Relaxed structures: In(101) on Mo2N(001) (anti-anatase structure)

The metal film is strained to fit the substrate, and the learned potential PET-MAD placed it. DFT then relaxed the substrate's upper half and the film's two nearest planes, with the rest of the film rigid.

The strained film alone (36 In atoms), relaxed in r2SCAN+rVV10:
36
Lattice="4.2477 4.2477 0 -8.4955 12.7432 0 0 0 31.5254" pbc="T T F"
In -4.089 16.553 17.85
In 1.125 8.629 18.035
In -3.396 9.57 18.148
In -2.777 13.435 18.061
In -6.397 14.806 18.077
In -1.512 7.078 18.229
In -0.725 11.07 18.25
In -5.358 11.832 18.206
In -0.93 2.353 18.335
In 1.001 3.094 20.739
In -1.403 5.197 20.668
In 1.627 6.21 20.715
In -4.985 13.62 20.73
In -3.555 7.872 20.823
In -0.424 8.803 20.768
In -5.962 10.193 20.794
In -2.678 11.239 20.756
In -8.389 12.588 20.822
In -0.879 3.578 23.247
In 2.425 4.522 23.247
In -3.239 5.938 23.247
In 0.065 6.882 23.247
In -2.295 9.241 23.247
In -4.655 11.601 23.247
In -1.351 12.545 23.247
In -7.015 13.961 23.247
In -3.711 14.905 23.247
In -0.545 1.552 25.946
In 0.399 4.856 25.946
In -1.961 7.216 25.946
In 1.343 8.16 25.946
In -4.321 9.576 25.946
In -1.017 10.52 25.946
In -6.68 11.936 25.946
In -3.377 12.88 25.946
In -5.736 15.239 25.946

The substrate's slab alone (60 Mo and 30 N atoms), relaxed in r2SCAN+rVV10:
90
Lattice="4.2477 4.2477 0 -8.4955 12.7432 0 0 0 31.5254" pbc="T T F"
N -0.001 2.123 5.5
N -0.001 6.371 5.5
N -4.248 10.618 5.5
N -0.001 10.618 5.5
N -4.248 14.866 5.5
Mo 0.012 4.249 5.77
Mo -4.236 8.496 5.77
Mo 0.012 8.496 5.77
Mo -8.483 12.744 5.77
Mo -4.236 12.744 5.77
Mo 2.123 2.125 5.861
Mo -2.124 6.373 5.861
Mo 2.124 6.373 5.861
Mo -6.372 10.621 5.861
Mo -2.124 10.621 5.861
Mo -2.12 4.246 7.546
Mo 2.127 4.246 7.546
Mo -2.121 8.494 7.546
Mo -6.368 12.741 7.546
Mo -2.12 12.741 7.546
Mo -0.007 2.123 7.66
Mo -0.006 6.371 7.66
Mo -4.254 10.619 7.66
Mo -0.006 10.619 7.66
Mo -4.254 14.867 7.66
N -0.001 4.247 7.765
N 4.247 4.247 7.765
N -4.248 8.495 7.765
N -0.001 8.495 7.765
N -4.248 12.742 7.765
Mo 2.124 2.124 9.612
Mo -2.124 6.372 9.612
Mo 2.124 6.372 9.612
Mo -6.372 10.619 9.612
Mo -2.124 10.619 9.612
N -2.124 4.248 9.722
N 2.124 4.248 9.722
N -2.124 8.495 9.722
N -6.372 12.743 9.722
N -2.124 12.743 9.722
Mo 0 0 9.832
Mo 0 4.248 9.832
Mo -4.248 8.495 9.832
Mo 0 8.495 9.832
Mo -4.248 12.743 9.832
Mo 0 2.123 11.487
Mo -4.247 6.372 11.487
Mo 0 6.367 11.486
Mo -4.248 10.615 11.487
Mo -4.248 14.864 11.488
N 2.123 2.13 11.723
N -2.125 6.377 11.723
N 2.123 6.377 11.722
N -6.372 10.625 11.722
N -2.124 10.625 11.722
Mo -2.127 4.252 11.786
Mo 2.118 4.251 11.787
Mo -2.132 8.499 11.785
Mo -6.375 12.748 11.787
Mo -2.126 12.748 11.787
N 0.004 2.127 13.591
N -4.244 6.374 13.591
N 0.004 6.375 13.591
N -4.245 10.623 13.591
N -4.245 14.871 13.592
Mo 0 0.003 13.726
Mo 0.001 4.251 13.725
Mo -4.249 8.498 13.725
Mo 0.001 8.499 13.727
Mo -4.249 12.747 13.726
Mo 2.125 2.128 13.865
Mo -2.124 6.374 13.863
Mo 2.124 6.375 13.861
Mo -6.369 10.624 13.862
Mo -2.123 10.624 13.86
Mo -2.121 4.243 15.523
Mo 2.126 4.247 15.523
Mo -2.123 8.491 15.522
Mo -6.371 12.733 15.523
Mo -2.124 12.732 15.523
Mo -0.02 2.126 15.604
Mo -0.01 6.374 15.604
Mo -4.244 10.626 15.605
Mo -0.017 10.622 15.605
Mo -4.246 14.873 15.605
N 0.004 0.006 15.888
N 0.007 4.252 15.886
N -4.244 8.502 15.884
N 0.006 8.499 15.887
N -4.247 12.752 15.887

The strained film alone (36 In atoms), relaxed in r2SCAN+rVV10:
36
Lattice="4.2477 4.2477 0 -8.4955 12.7432 0 0 0 31.5254" pbc="T T F"
In 0.303 2.212 18.252
In -2.057 4.572 18.252
In 1.247 5.516 18.252
In -4.417 6.932 18.252
In -1.113 7.876 18.252
In -3.473 10.236 18.252
In -5.832 12.595 18.252
In -2.529 13.539 18.252
In -4.889 15.899 18.252
In -1.656 2.538 20.844
In 1.648 3.482 20.844
In -0.712 5.842 20.844
In -3.072 8.202 20.844
In 0.232 9.146 20.844
In -5.431 10.562 20.844
In -2.128 11.506 20.844
In -7.791 12.922 20.844
In -4.487 13.866 20.844
In -0.371 3.887 23.312
In 2.933 4.831 23.312
In -2.731 6.247 23.312
In 0.573 7.191 23.312
In -5.09 8.607 23.312
In -1.787 9.551 23.312
In -4.147 11.91 23.312
In -6.506 14.27 23.312
In -3.203 15.214 23.312
In -0.036 1.862 26.011
In -2.396 4.221 26.011
In 0.908 5.165 26.011
In -1.452 7.525 26.011
In -3.812 9.885 26.011
In -0.508 10.829 26.011
In -6.172 12.245 26.011
In -2.868 13.189 26.011
In -5.228 15.549 26.011
